Relaxed structures: P63/mmc CaIn2P2(0001) on P63/mmc SrIn2P2(0001)

1 cell of CaIn2P2(0001) on 1 of SrIn2P2(0001), with [2-1-10] along [11-20]; the film is strained by +1.8% and +1.8% in the plane and −1.0% along its normal. The learned potential PET-MAD placed the film on the substrate, for up to three pairs of terminations. DFT then relaxed up to 6 Å on each side of the interface, with the rest of the substrate held and the rest of the film rigid, and the same atoms of each slab alone.

The interface (3 Ca, 12 In, 12 P and 3 Sr atoms), relaxed in r2SCAN+rVV10:
30
Lattice="4.1076 0 0 -2.0538 3.5573 0 0 0 64" pbc="T T F"
In 2.053 1.188 6.991
P 0 2.374 8.203
Sr 0 0.002 10.131
P 2.054 1.186 12.114
In 0 2.372 13.248
In 0 2.372 16.027
P 2.054 1.186 17.161
Sr 0 0 19.108
P 0 2.372 21.054
In 2.054 1.186 22.188
In 2.054 1.186 24.967
P 0 2.372 26.102
Sr 0 0.001 28.041
P 2.055 1.188 29.983
In 0.002 2.373 31.118
In 0.006 2.379 33.9
P 2.059 1.194 35.052
Ca 0.006 0.008 36.819
P 0.007 2.38 38.582
In 2.061 1.194 39.733
In 2.061 1.196 42.511
P 0.007 2.381 43.661
Ca 0.007 0.01 45.432
P 2.061 1.196 47.204
In 0.007 2.381 48.355
In 0.007 2.38 51.133
P 2.061 1.194 52.283
Ca 0.01 0.011 54.072
P 0.008 2.383 55.779
In 2.061 1.193 57.015

The strained slab of P63/mmc CaIn2P2(0001) alone (3 Ca, 6 In and 6 P atoms), relaxed in r2SCAN+rVV10:
15
Lattice="4.1076 0 0 -2.0538 3.5573 0 0 0 38.4" pbc="T T F"
In 0.01 2.381 7.635
P 2.064 1.196 8.808
Ca 0.01 0.01 10.586
P 0.01 2.382 12.35
In 2.064 1.197 13.501
In 2.063 1.198 16.279
P 0.01 2.384 17.429
Ca 0.01 0.012 19.2
P 2.063 1.198 20.972
In 0.009 2.384 22.123
In 0.01 2.382 24.901
P 2.064 1.196 26.051
Ca 0.012 0.014 27.84
P 0.011 2.386 29.547
In 2.064 1.196 30.783
